Relaxed structures from a DFT study of interstitial C at the metastable form of the coincidence interface of Al-terminated θ-CuAl2(001) with Ta-terminated WC-type TaN(0001)

They can include metastable forms and reference structures, such as a clean host or a free molecule. Learned potentials proposed many of the starting structures, and made any amorphous part.

A slab (Al62CCu31N45Ta60), relaxed in r2SCAN with the first 48 atoms held:
199
Lattice="6.0007 6.0007 0 -12.0015 6.0007 0 0 0 35.87" pbc="T T F"
N 1.967 2.003 13.746
N -9.244 5.205 13.701
N -1.64 5.608 13.749
N 5.959 5.995 13.748
N -4.458 6.418 13.737
N -7.236 7.208 13.728
N -5.248 9.198 13.729
N -0.849 2.811 13.8
N -3.647 3.6 13.75
N 3.955 4.006 13.758
N -6.449 4.395 13.77
N 1.171 4.793 13.791
N 3.167 6.791 13.792
N 0.359 7.603 13.777
N -2.434 8.411 13.771
Ta -2.058 4.021 15.233
Ta -4.83 4.807 15.187
Ta -7.667 5.622 15.172
Ta -0.032 5.969 15.22
Ta -10.415 6.375 15.155
Ta -2.847 6.792 15.186
Ta 1.994 7.993 15.224
Ta -8.406 8.381 15.191
Ta -3.663 9.628 15.174
Ta -6.42 10.367 15.196
Ta -1.217 1.165 15.271
Ta 0.796 3.179 15.269
Ta 2.786 5.175 15.32
Ta -5.641 7.603 15.251
Ta -0.816 8.777 15.311
Cu -6.507 4.689 17.241
Cu -2.725 8.471 17.238
Cu -9.609 7.434 17.337
Cu -5.468 11.582 17.341
Cu -2.266 2.542 17.418
Cu -0.575 4.23 17.422
Al -4.4 3.554 17.631
Al -8.997 4.958 17.6
Al -4.42 6.395 17.588
Al -1.588 6.365 17.612
Al 1.157 6.792 17.597
Al -7.696 9.639 17.56
Al -7.13 7.01 17.697
Al -5.054 9.099 17.7
Al 0.059 1.906 17.804
Al 1.781 4.058 17.799
Al 3.898 6.176 17.794
Al -0.806 8.773 18.719
Ta -8.214 5.908 4.905
C -6.476 5.373 5.578
Ta -1.253 1.192 6.511
Ta -4.076 2.042 6.527
Ta 0.761 3.204 6.511
Ta -1.998 4.016 6.526
Ta -4.746 4.821 6.543
Ta 2.749 5.205 6.509
Ta -0.047 6.07 6.515
Ta -10.43 6.357 6.531
Ta -2.825 6.88 6.509
Ta -5.824 7.454 6.474
Ta -8.438 8.321 6.505
Ta -0.877 9.102 6.496
Ta -3.675 9.714 6.51
Ta -6.442 10.349 6.505
N 1.94 2.008 7.999
N -0.838 2.809 7.987
N -3.603 3.588 8.014
N 3.94 4.017 7.972
N 1.152 4.813 7.978
N -9.337 5.197 8.045
N -1.633 5.63 7.983
N 5.918 6.003 7.983
N -4.435 6.413 7.987
N 3.155 6.807 7.981
N -7.252 7.259 8.041
N 0.374 7.615 7.993
N -2.433 8.444 7.978
N -5.273 9.197 7.954
N -6.37 4.352 8.089
Ta -7.643 5.593 9.32
Ta -1.241 1.199 9.416
Ta 0.763 3.202 9.417
Ta -2.024 4.003 9.423
Ta -4.821 4.794 9.428
Ta 2.759 5.2 9.414
Ta -0.032 6.006 9.415
Ta -10.455 6.395 9.405
Ta -2.833 6.811 9.405
Ta -5.649 7.606 9.39
Ta 1.973 7.997 9.423
Ta -8.444 8.402 9.403
Ta -0.824 8.796 9.418
Ta -3.657 9.602 9.394
Ta -6.459 10.403 9.402
N -9.241 5.201 10.841
N -7.245 7.197 10.843
N 1.951 2.009 10.87
N -0.84 2.803 10.883
N -3.632 3.6 10.882
N 3.95 4.007 10.867
N -6.438 4.397 10.865
N 1.159 4.804 10.882
N -1.636 5.607 10.874
N 5.946 6.005 10.865
N -4.438 6.409 10.868
N 3.161 6.801 10.883
N 0.366 7.602 10.882
N -2.436 8.404 10.871
N -5.251 9.201 10.855
Ta -1.239 1.201 12.338
Ta 0.761 3.2 12.337
Ta -2.036 4 12.328
Ta -4.839 4.799 12.313
Ta 2.762 5.199 12.339
Ta -7.639 5.597 12.276
Ta -0.034 6.002 12.33
Ta -10.442 6.401 12.292
Ta -2.837 6.804 12.311
Ta -5.641 7.599 12.299
Ta 1.964 7.997 12.332
Ta -8.441 8.4 12.302
Ta -0.837 8.801 12.333
Ta -3.638 9.599 12.291
Ta -6.444 10.4 12.305
Cu -3.441 1.901 19.334
Cu -8.817 8.332 19.334
Cu -6.383 10.773 19.312
Cu -5.936 5.183 19.446
Cu 0.029 5.398 19.355
Cu -3.203 7.893 19.445
Al -1.932 3.877 19.853
Al -10.263 6.223 19.894
Al -1.144 1.064 20.355
Al 0.888 3.114 20.382
Al -8.298 4.273 20.608
Al -5.14 9.049 20.624
Al -5.156 3.085 20.742
Al 3.762 4.206 20.726
Al -3.871 5.84 20.714
Al 1.912 6.041 20.726
Al -7.065 7.112 20.653
Al -1.115 7.138 20.758
Cu -3.068 2.147 21.678
Cu -0.177 5.06 21.72
Cu -9.177 8.039 21.675
Cu -6.059 11.156 21.651
Cu -6.132 5.099 21.826
Cu -3.148 8.106 21.817
Al 0.827 1.16 22.884
Al -1.07 3.049 22.895
Al 1.882 4.123 22.933
Al 3.865 6.083 22.91
Al -7.063 9.035 22.9
Al -4.057 10.192 22.937
Al -4.059 4.171 23.007
Al -8.174 6.047 23
Al -2.196 6.052 23.031
Al -5.169 7.102 22.987
Al 0.798 7.158 22.969
Al -1.131 9.092 23.01
Cu -3.106 2.088 24.089
Cu -9.137 8.107 24.095
Cu -6.119 11.129 24.068
Cu -0.146 5.111 24.158
Cu -3.161 8.105 24.23
Cu -6.144 5.095 24.279
Al -5.244 9.08 25.148
Al -5.148 3.004 25.192
Al 3.831 4.137 25.19
Al -2.165 4.155 25.232
Al 1.896 6.048 25.237
Al -10.055 6.069 25.247
Al -1.064 1.146 25.272
Al 0.804 3.052 25.269
Al -7.127 7.137 25.308
Al -1.131 7.146 25.322
Al -8.221 4.123 25.441
Al -4.111 6.032 25.419
Cu -6.138 11.016 26.529
Cu -3.199 2.018 26.59
Cu -3.429 8.119 26.637
Cu -9.088 8.168 26.622
Cu -0.092 5.197 26.748
Cu -6.121 4.808 26.777
Al -1.131 3.009 27.514
Al -3.74 4.161 27.457
Al 0.335 7.827 27.504
Al 0.899 1.001 27.588
Al -8.125 6.075 27.593
Al -6.128 8.528 27.597
Cu 4.453 6.591 27.725
Al -4.116 10.373 27.718
Al -2.153 6.324 27.786
Al 1.382 3.577 27.931
Al 3.956 4.191 27.942
Al 2.107 6.077 28.018
Al -1.685 9.321 28.117
Al -4.869 6.335 28.217
Al -3.762 8.319 29.364

A slab (Al62Cu31N45Ta60), relaxed in r2SCAN with the first 48 atoms held:
198
Lattice="6.0007 6.0007 0 -12.0015 6.0007 0 0 0 35.87" pbc="T T F"
N 1.967 2.003 13.746
N -9.244 5.205 13.701
N -1.64 5.608 13.749
N 5.959 5.995 13.748
N -4.458 6.418 13.737
N -7.236 7.208 13.728
N -5.248 9.198 13.729
N -0.849 2.811 13.8
N -3.647 3.6 13.75
N 3.955 4.006 13.758
N -6.449 4.395 13.77
N 1.171 4.793 13.791
N 3.167 6.791 13.792
N 0.359 7.603 13.777
N -2.434 8.411 13.771
Ta -2.058 4.021 15.233
Ta -4.83 4.807 15.187
Ta -7.667 5.622 15.172
Ta -0.032 5.969 15.22
Ta -10.415 6.375 15.155
Ta -2.847 6.792 15.186
Ta 1.994 7.993 15.224
Ta -8.406 8.381 15.191
Ta -3.663 9.628 15.174
Ta -6.42 10.367 15.196
Ta -1.217 1.165 15.271
Ta 0.796 3.179 15.269
Ta 2.786 5.175 15.32
Ta -5.641 7.603 15.251
Ta -0.816 8.777 15.311
Cu -6.507 4.689 17.241
Cu -2.725 8.471 17.238
Cu -9.609 7.434 17.337
Cu -5.468 11.582 17.341
Cu -2.266 2.542 17.418
Cu -0.575 4.23 17.422
Al -4.4 3.554 17.631
Al -8.997 4.958 17.6
Al -4.42 6.395 17.588
Al -1.588 6.365 17.612
Al 1.157 6.792 17.597
Al -7.696 9.639 17.56
Al -7.13 7.01 17.697
Al -5.054 9.099 17.7
Al 0.059 1.906 17.804
Al 1.781 4.058 17.799
Al 3.898 6.176 17.794
Al -0.806 8.773 18.719
Ta -7.645 5.602 5.293
Ta -1.239 1.197 6.507
Ta 0.776 3.185 6.506
Ta -2.058 4.01 6.514
Ta -4.947 4.818 6.528
Ta 2.764 5.199 6.508
Ta -0.049 6.019 6.515
Ta -10.347 6.338 6.515
Ta -2.863 6.825 6.509
Ta -5.742 7.565 6.526
Ta 1.931 8.031 6.515
Ta -8.378 8.307 6.517
Ta -0.857 8.909 6.529
Ta -3.604 9.703 6.525
Ta -6.422 10.384 6.515
N 1.959 2.003 7.992
N -0.84 2.806 7.977
N -3.637 3.6 7.986
N 3.952 4.014 7.971
N 1.155 4.801 7.977
N -1.649 5.611 7.98
N 5.947 6.01 7.97
N -4.454 6.407 7.998
N 3.159 6.803 7.976
N 0.362 7.598 7.987
N -2.445 8.415 7.998
N -5.252 9.214 7.974
N -6.389 4.348 8.074
N -9.314 5.199 8.059
N -7.239 7.275 8.06
Ta -7.638 5.599 9.338
Ta -1.239 1.199 9.409
Ta 0.762 3.2 9.41
Ta -2.036 3.998 9.412
Ta -4.831 4.792 9.417
Ta 2.762 5.2 9.411
Ta -0.036 5.998 9.413
Ta -10.447 6.4 9.403
Ta -2.839 6.801 9.408
Ta -5.643 7.61 9.406
Ta 1.968 7.993 9.414
Ta -8.439 8.408 9.405
Ta -0.831 8.792 9.421
Ta -3.648 9.604 9.405
Ta -6.448 10.41 9.404
N -9.238 5.205 10.847
N 1.952 2.011 10.87
N -0.841 2.803 10.877
N -3.636 3.596 10.874
N 3.953 4.011 10.867
N -6.441 4.397 10.866
N 1.16 4.802 10.878
N -1.638 5.601 10.871
N 5.949 6.009 10.864
N -4.439 6.404 10.872
N 3.16 6.801 10.877
N -7.244 7.2 10.852
N 0.363 7.597 10.879
N -2.438 8.4 10.876
N -5.247 9.207 10.862
Ta -1.24 1.201 12.336
Ta 0.761 3.2 12.335
Ta -2.037 3.998 12.324
Ta -4.84 4.797 12.312
Ta 2.762 5.2 12.338
Ta -7.637 5.597 12.281
Ta -0.034 5.999 12.328
Ta -10.441 6.403 12.292
Ta -2.837 6.801 12.313
Ta -5.64 7.6 12.304
Ta 1.963 7.996 12.329
Ta -8.44 8.402 12.304
Ta -0.837 8.799 12.334
Ta -3.636 9.6 12.295
Ta -6.442 10.402 12.306
Cu -3.441 1.902 19.334
Cu -8.818 8.333 19.334
Cu -6.384 10.774 19.312
Cu -5.936 5.184 19.446
Cu 0.029 5.398 19.355
Cu -3.204 7.894 19.445
Al -1.933 3.879 19.856
Al -10.264 6.223 19.894
Al -1.145 1.065 20.355
Al 0.887 3.114 20.382
Al -8.298 4.274 20.607
Al -5.141 9.049 20.624
Al -5.157 3.086 20.742
Al 3.76 4.207 20.725
Al -3.872 5.842 20.714
Al 1.911 6.042 20.727
Al -7.066 7.113 20.652
Al -1.116 7.138 20.758
Cu -3.069 2.149 21.679
Cu -0.178 5.061 21.72
Cu -9.178 8.04 21.674
Cu -6.06 11.157 21.651
Cu -6.133 5.101 21.825
Cu -3.148 8.107 21.817
Al 0.825 1.161 22.883
Al -1.072 3.05 22.895
Al 1.88 4.125 22.933
Al 3.864 6.084 22.91
Al -7.064 9.037 22.9
Al -4.058 10.194 22.936
Al -4.061 4.173 23.008
Al -8.175 6.049 23
Al -2.197 6.054 23.031
Al -5.17 7.105 22.985
Al 0.797 7.16 22.969
Al -1.131 9.094 23.009
Cu -3.109 2.09 24.09
Cu -9.138 8.108 24.095
Cu -6.12 11.13 24.067
Cu -0.148 5.112 24.159
Cu -3.162 8.107 24.23
Cu -6.145 5.097 24.277
Al -5.244 9.08 25.148
Al -5.15 3.008 25.195
Al 3.829 4.14 25.189
Al -2.166 4.157 25.233
Al 1.894 6.049 25.238
Al -10.056 6.07 25.246
Al -1.066 1.148 25.272
Al 0.802 3.053 25.269
Al -7.128 7.139 25.308
Al -1.132 7.148 25.321
Al -8.222 4.126 25.44
Al -4.112 6.035 25.419
Cu -6.139 11.017 26.528
Cu -3.201 2.018 26.592
Cu -3.426 8.121 26.637
Cu -9.091 8.17 26.619
Cu -0.092 5.197 26.748
Cu -6.122 4.822 26.774
Al -1.133 3.01 27.514
Al -3.746 4.16 27.456
Al 0.333 7.822 27.505
Al 0.898 1.001 27.588
Al -8.132 6.077 27.59
Al -6.125 8.527 27.598
Cu 4.452 6.591 27.724
Al -4.118 10.373 27.719
Al -2.154 6.32 27.781
Al 1.381 3.576 27.933
Al 3.956 4.189 27.94
Al 2.107 6.074 28.018
Al -1.681 9.326 28.112
Al -4.864 6.337 28.221
Al -3.754 8.32 29.364

A slab (Al62CCu31N45Ta60), relaxed in r2SCAN with the first 48 atoms held:
199
Lattice="6.0007 6.0007 0 -12.0015 6.0007 0 0 0 35.87" pbc="T T F"
N 1.967 2.003 13.746
N -9.244 5.205 13.701
N -1.64 5.608 13.749
N 5.959 5.995 13.748
N -4.458 6.418 13.737
N -7.236 7.208 13.728
N -5.248 9.198 13.729
N -0.849 2.811 13.8
N -3.647 3.6 13.75
N 3.955 4.006 13.758
N -6.449 4.395 13.77
N 1.171 4.793 13.791
N 3.167 6.791 13.792
N 0.359 7.603 13.777
N -2.434 8.411 13.771
Ta -2.058 4.021 15.233
Ta -4.83 4.807 15.187
Ta -7.667 5.622 15.172
Ta -0.032 5.969 15.22
Ta -10.415 6.375 15.155
Ta -2.847 6.792 15.186
Ta 1.994 7.993 15.224
Ta -8.406 8.381 15.191
Ta -3.663 9.628 15.174
Ta -6.42 10.367 15.196
Ta -1.217 1.165 15.271
Ta 0.796 3.179 15.269
Ta 2.786 5.175 15.32
Ta -5.641 7.603 15.251
Ta -0.816 8.777 15.311
Cu -6.507 4.689 17.241
Cu -2.725 8.471 17.238
Cu -9.609 7.434 17.337
Cu -5.468 11.582 17.341
Cu -2.266 2.542 17.418
Cu -0.575 4.23 17.422
Al -4.4 3.554 17.631
Al -8.997 4.958 17.6
Al -4.42 6.395 17.588
Al -1.588 6.365 17.612
Al 1.157 6.792 17.597
Al -7.696 9.639 17.56
Al -7.13 7.01 17.697
Al -5.054 9.099 17.7
Al 0.059 1.906 17.804
Al 1.781 4.058 17.799
Al 3.898 6.176 17.794
Al -0.806 8.773 18.719
C -4.468 6.432 5.238
Ta -4.839 4.802 6.449
Ta -2.84 6.8 6.45
Ta -5.646 7.607 6.434
Ta -1.247 1.214 6.513
Ta 0.746 3.208 6.513
Ta -2.044 4.006 6.528
Ta 2.756 5.206 6.518
Ta -7.641 5.602 6.513
Ta -0.027 5.998 6.522
Ta -10.441 6.401 6.506
Ta 1.963 7.988 6.522
Ta -8.468 8.414 6.506
Ta -0.844 8.806 6.517
Ta -3.64 9.602 6.512
Ta -6.452 10.429 6.506
N 1.952 2.009 7.981
N -0.847 2.808 7.988
N -3.634 3.592 7.995
N 3.95 4.012 7.983
N -6.451 4.398 7.986
N 1.157 4.804 7.994
N -9.242 5.202 7.96
N -1.631 5.594 7.995
N 5.952 6.01 7.981
N -4.441 6.402 7.978
N 3.157 6.804 7.994
N -7.261 7.208 7.976
N 0.362 7.6 7.993
N -2.437 8.412 7.987
N -5.247 9.222 7.976
Ta -1.239 1.2 9.418
Ta 0.761 3.2 9.418
Ta -2.038 3.999 9.418
Ta -4.838 4.798 9.398
Ta 2.762 5.2 9.421
Ta -7.637 5.599 9.396
Ta -0.037 5.998 9.421
Ta -10.442 6.402 9.4
Ta -2.837 6.799 9.398
Ta -5.64 7.602 9.386
Ta 1.964 7.999 9.421
Ta -8.44 8.401 9.402
Ta -0.836 8.798 9.413
Ta -3.639 9.598 9.396
Ta -6.44 10.401 9.403
N -9.242 5.202 10.847
N -7.24 7.205 10.85
N 1.956 2.006 10.86
N -0.841 2.802 10.881
N -3.642 3.601 10.873
N 3.956 4.006 10.866
N -6.44 4.399 10.862
N 1.161 4.801 10.883
N -1.64 5.603 10.873
N 5.955 6.006 10.86
N -4.442 6.403 10.853
N 3.161 6.801 10.883
N 0.36 7.602 10.881
N -2.438 8.401 10.862
N -5.244 9.201 10.85
Ta -1.239 1.201 12.338
Ta 0.76 3.2 12.337
Ta -2.038 3.999 12.325
Ta -4.84 4.798 12.308
Ta 2.763 5.199 12.341
Ta -7.637 5.597 12.294
Ta -0.035 6 12.33
Ta -10.441 6.402 12.294
Ta -2.838 6.801 12.307
Ta -5.639 7.6 12.299
Ta 1.962 7.997 12.331
Ta -8.439 8.402 12.305
Ta -0.837 8.799 12.333
Ta -3.636 9.598 12.294
Ta -6.441 10.4 12.306
Cu -3.441 1.902 19.334
Cu -8.819 8.333 19.334
Cu -6.385 10.775 19.312
Cu -5.937 5.185 19.446
Cu 0.028 5.398 19.354
Cu -3.205 7.895 19.445
Al -1.935 3.88 19.852
Al -10.264 6.224 19.894
Al -1.145 1.066 20.355
Al 0.886 3.115 20.382
Al -8.299 4.275 20.607
Al -5.141 9.05 20.623
Al -5.157 3.087 20.742
Al 3.76 4.207 20.725
Al -3.873 5.842 20.713
Al 1.91 6.042 20.726
Al -7.066 7.114 20.652
Al -1.116 7.139 20.758
Cu -3.07 2.149 21.678
Cu -0.179 5.062 21.72
Cu -9.178 8.04 21.674
Cu -6.06 11.157 21.651
Cu -6.133 5.101 21.825
Cu -3.149 8.108 21.817
Al 0.824 1.162 22.882
Al -1.072 3.05 22.894
Al 1.88 4.125 22.932
Al 3.863 6.084 22.91
Al -7.064 9.037 22.899
Al -4.058 10.194 22.936
Al -4.061 4.173 23.006
Al -8.176 6.049 22.999
Al -2.198 6.054 23.03
Al -5.17 7.104 22.986
Al 0.796 7.16 22.968
Al -1.132 9.095 23.009
Cu -3.108 2.089 24.089
Cu -9.139 8.108 24.094
Cu -6.12 11.131 24.067
Cu -0.148 5.112 24.158
Cu -3.162 8.107 24.23
Cu -6.145 5.097 24.279
Al -5.245 9.082 25.147
Al -5.15 3.006 25.191
Al 3.829 4.139 25.188
Al -2.167 4.157 25.231
Al 1.894 6.049 25.237
Al -10.057 6.07 25.245
Al -1.066 1.148 25.271
Al 0.802 3.053 25.267
Al -7.129 7.14 25.306
Al -1.133 7.147 25.321
Al -8.222 4.125 25.441
Al -4.113 6.035 25.419
Cu -6.14 11.017 26.528
Cu -3.201 2.02 26.59
Cu -3.431 8.121 26.636
Cu -9.09 8.17 26.621
Cu -0.094 5.199 26.747
Cu -6.121 4.808 26.778
Al -1.132 3.011 27.512
Al -3.739 4.164 27.456
Al 0.334 7.83 27.502
Al 0.897 1.003 27.587
Al -8.127 6.077 27.592
Al -6.13 8.528 27.596
Cu 4.451 6.593 27.724
Al -4.119 10.374 27.718
Al -2.154 6.328 27.787
Al 1.38 3.578 27.93
Al 3.954 4.193 27.94
Al 2.105 6.078 28.016
Al -1.687 9.322 28.117
Al -4.871 6.337 28.218
Al -3.76 8.319 29.365

A slab (Al62CCu31N45Ta60), relaxed in r2SCAN with the first 48 atoms held:
199
Lattice="6.0007 6.0007 0 -12.0015 6.0007 0 0 0 35.87" pbc="T T F"
N 1.967 2.003 13.746
N -9.244 5.205 13.701
N -1.64 5.608 13.749
N 5.959 5.995 13.748
N -4.458 6.418 13.737
N -7.236 7.208 13.728
N -5.248 9.198 13.729
N -0.849 2.811 13.8
N -3.647 3.6 13.75
N 3.955 4.006 13.758
N -6.449 4.395 13.77
N 1.171 4.793 13.791
N 3.167 6.791 13.792
N 0.359 7.603 13.777
N -2.434 8.411 13.771
Ta -2.058 4.021 15.233
Ta -4.83 4.807 15.187
Ta -7.667 5.622 15.172
Ta -0.032 5.969 15.22
Ta -10.415 6.375 15.155
Ta -2.847 6.792 15.186
Ta 1.994 7.993 15.224
Ta -8.406 8.381 15.191
Ta -3.663 9.628 15.174
Ta -6.42 10.367 15.196
Ta -1.217 1.165 15.271
Ta 0.796 3.179 15.269
Ta 2.786 5.175 15.32
Ta -5.641 7.603 15.251
Ta -0.816 8.777 15.311
Cu -6.507 4.689 17.241
Cu -2.725 8.471 17.238
Cu -9.609 7.434 17.337
Cu -5.468 11.582 17.341
Cu -2.266 2.542 17.418
Cu -0.575 4.23 17.422
Al -4.4 3.554 17.631
Al -8.997 4.958 17.6
Al -4.42 6.395 17.588
Al -1.588 6.365 17.612
Al 1.157 6.792 17.597
Al -7.696 9.639 17.56
Al -7.13 7.01 17.697
Al -5.054 9.099 17.7
Al 0.059 1.906 17.804
Al 1.781 4.058 17.799
Al 3.898 6.176 17.794
Al -0.806 8.773 18.719
C -5.188 3.145 5.324
Ta -4.853 4.847 6.446
Ta -0.886 8.815 6.447
Ta -1.236 1.205 6.521
Ta 0.76 3.202 6.53
Ta -1.995 4.014 6.525
Ta 2.757 5.198 6.522
Ta -7.684 5.645 6.504
Ta -0.051 5.958 6.527
Ta -10.453 6.411 6.508
Ta -2.839 6.8 6.515
Ta -5.647 7.612 6.504
Ta 1.997 7.968 6.474
Ta -8.449 8.414 6.509
Ta -3.65 9.609 6.504
Ta -6.448 10.409 6.502
N 1.952 2.01 7.987
N -0.838 2.803 7.997
N -3.637 3.599 7.961
N 3.955 4.006 7.984
N -6.452 4.412 7.951
N 1.159 4.8 7.998
N -9.255 5.212 7.978
N -1.637 5.599 7.992
N 5.956 6.008 7.983
N -4.439 6.425 7.971
N 3.184 6.778 8
N -7.252 7.216 7.979
N 0.362 7.599 7.962
N -2.464 8.4 7.972
N -5.247 9.208 7.973
Ta -1.237 1.198 9.424
Ta 0.763 3.2 9.428
Ta -2.041 3.996 9.418
Ta -4.838 4.798 9.39
Ta 2.764 5.198 9.426
Ta -7.637 5.598 9.396
Ta -0.034 6.003 9.42
Ta -10.442 6.401 9.405
Ta -2.836 6.798 9.41
Ta -5.639 7.6 9.4
Ta 1.964 7.998 9.404
Ta -8.44 8.403 9.408
Ta -0.836 8.799 9.393
Ta -3.638 9.601 9.399
Ta -6.438 10.399 9.404
N -9.241 5.202 10.848
N 1.957 2.007 10.864
N -0.842 2.803 10.883
N -3.644 3.599 10.862
N 3.957 4.006 10.866
N -6.439 4.396 10.851
N 1.16 4.803 10.885
N -1.639 5.602 10.87
N 5.955 6.004 10.863
N -4.441 6.4 10.852
N 3.16 6.802 10.88
N -7.241 7.203 10.852
N 0.361 7.606 10.867
N -2.434 8.402 10.855
N -5.241 9.202 10.851
Ta -1.24 1.201 12.341
Ta 0.76 3.201 12.341
Ta -2.039 3.999 12.326
Ta -4.84 4.797 12.306
Ta 2.762 5.2 12.343
Ta -7.636 5.596 12.294
Ta -0.035 6.001 12.33
Ta -10.441 6.402 12.296
Ta -2.837 6.801 12.311
Ta -5.638 7.599 12.304
Ta 1.961 7.998 12.326
Ta -8.439 8.402 12.308
Ta -0.837 8.799 12.328
Ta -3.635 9.598 12.296
Ta -6.441 10.4 12.308
Cu -3.438 1.897 19.334
Cu -8.815 8.331 19.333
Cu -6.382 10.771 19.311
Cu -5.931 5.182 19.445
Cu 0.033 5.395 19.355
Cu -3.201 7.89 19.445
Al -1.929 3.874 19.852
Al -10.262 6.221 19.894
Al -1.141 1.062 20.356
Al 0.891 3.111 20.382
Al -8.295 4.272 20.607
Al -5.137 9.047 20.622
Al -5.153 3.082 20.74
Al 3.764 4.203 20.726
Al -3.867 5.837 20.712
Al 1.915 6.038 20.727
Al -7.062 7.11 20.651
Al -1.111 7.135 20.756
Cu -3.066 2.145 21.678
Cu -0.174 5.058 21.72
Cu -9.173 8.036 21.673
Cu -6.056 11.153 21.65
Cu -6.128 5.097 21.824
Cu -3.144 8.104 21.816
Al 0.829 1.158 22.882
Al -1.067 3.046 22.893
Al 1.884 4.121 22.932
Al 3.868 6.08 22.91
Al -7.059 9.032 22.898
Al -4.053 10.19 22.935
Al -4.056 4.169 23.005
Al -8.171 6.045 22.998
Al -2.193 6.05 23.03
Al -5.165 7.1 22.985
Al 0.801 7.156 22.969
Al -1.128 9.091 23.008
Cu -3.103 2.085 24.089
Cu -9.134 8.104 24.094
Cu -6.115 11.127 24.066
Cu -0.143 5.108 24.158
Cu -3.157 8.103 24.229
Cu -6.14 5.093 24.278
Al -5.24 9.077 25.146
Al -5.144 3.002 25.19
Al 3.834 4.135 25.187
Al -2.162 4.153 25.23
Al 1.899 6.045 25.238
Al -10.051 6.066 25.245
Al -1.061 1.143 25.271
Al 0.807 3.048 25.267
Al -7.124 7.135 25.305
Al -1.129 7.144 25.321
Al -8.217 4.121 25.44
Al -4.108 6.03 25.418
Cu -6.135 11.013 26.527
Cu -3.196 2.016 26.59
Cu -3.426 8.117 26.635
Cu -9.084 8.165 26.62
Cu -0.089 5.195 26.747
Cu -6.116 4.803 26.777
Al -1.127 3.006 27.512
Al -3.734 4.159 27.456
Al 0.34 7.825 27.501
Al 0.902 0.998 27.585
Al -8.12 6.072 27.591
Al -6.125 8.524 27.595
Cu 4.456 6.588 27.723
Al -4.113 10.37 27.716
Al -2.149 6.324 27.787
Al 1.386 3.574 27.929
Al 3.959 4.188 27.938
Al 2.11 6.074 28.017
Al -1.682 9.317 28.115
Al -4.866 6.333 28.217
Al -3.756 8.315 29.363
